Relaxed point defects in V2PO5 (I41/amd)

Each is one defect in a periodic cell, named by the atoms that it adds and removes. Nearby atoms may have rearranged, and its site needn't be the most stable one. Unless it was free, the lattice is the bulk crystal's, which may come from another functional.

One O vacancy (O49P10V20, net moment 50 μB), relaxed in r2SCAN:
79
Lattice="8.0861 2.6954 -6.1758 -2.6954 8.0861 -6.1758 -2.6954 8.0861 6.1758" pbc="T T T"
O 5.394 9.502 -10.768
V 4.06 9.49 -9.224
O 5.393 8.077 -8.512
P 5.4 6.761 -7.717
O 2.691 9.426 -7.713
O 2.7 14.823 -7.721
O 4.11 12.049 -6.985
O 4.115 6.734 -6.881
O 6.691 6.75 -6.889
O 1.301 12.124 -6.906
V 2.698 8.073 -6.177
V 2.716 10.786 -6.193
V 2.739 13.448 -6.221
V 2.696 16.185 -6.16
O 4.08 4.017 -5.471
O 6.659 4.048 -5.492
O -1.279 9.438 -5.473
O 1.297 9.429 -5.468
O 4.111 9.419 -5.468
O 1.31 14.799 -5.465
O 2.717 12.134 -4.65
P 5.375 4.046 -4.65
O 2.695 6.739 -4.633
P 0.009 9.448 -4.639
P 5.398 9.431 -4.63
P 0.024 14.835 -4.627
O 5.396 2.777 -3.785
O 5.374 5.345 -3.833
O -0.028 5.366 -3.814
O 0 8.179 -3.773
O 5.405 8.152 -3.781
O 0.016 10.749 -3.828
O 5.389 10.727 -3.807
O -0.005 13.562 -3.769
O 0.05 16.143 -3.815
V 1.35 6.745 -3.091
V 4.044 6.744 -3.087
V -4.029 12.093 -3.087
V -1.357 12.103 -3.086
V 1.359 12.149 -3.097
V 4.046 12.143 -3.094
V -1.359 6.798 -3.045
O -2.689 10.636 -2.468
O 2.697 2.746 -2.381
O 2.695 5.322 -2.393
O 2.702 8.153 -2.378
O 2.702 10.73 -2.382
O -2.701 13.504 -2.352
O 2.707 13.579 -2.406
O -2.694 16.083 -2.412
P -2.69 9.239 -1.726
P 2.703 4.038 -1.554
O -0.001 12.127 -1.553
P -2.696 14.812 -1.551
O 0.019 6.737 -1.532
P 2.696 9.443 -1.546
O -1.405 9.352 -0.807
O 1.424 4.042 -0.707
O 1.403 9.44 -0.723
O 3.975 9.442 -0.699
O -3.978 14.833 -0.706
O -1.406 14.824 -0.721
V 0 0.006 -0.004
V 0.004 2.701 -0.008
V 0.02 5.393 0.01
V -0.004 8.092 -0.013
V -0.046 10.756 -0.041
V -0.002 13.476 -0.007
O -1.4 6.734 0.712
O 1.425 6.759 0.721
O -3.985 12.126 0.706
O -1.417 12.142 0.707
O 0.007 4.051 1.539
O -0.017 9.436 1.526
P -2.703 12.149 1.545
O -2.69 10.872 2.399
V -1.344 9.433 3.08
V 1.352 9.428 3.073
O -2.69 9.433 4.626
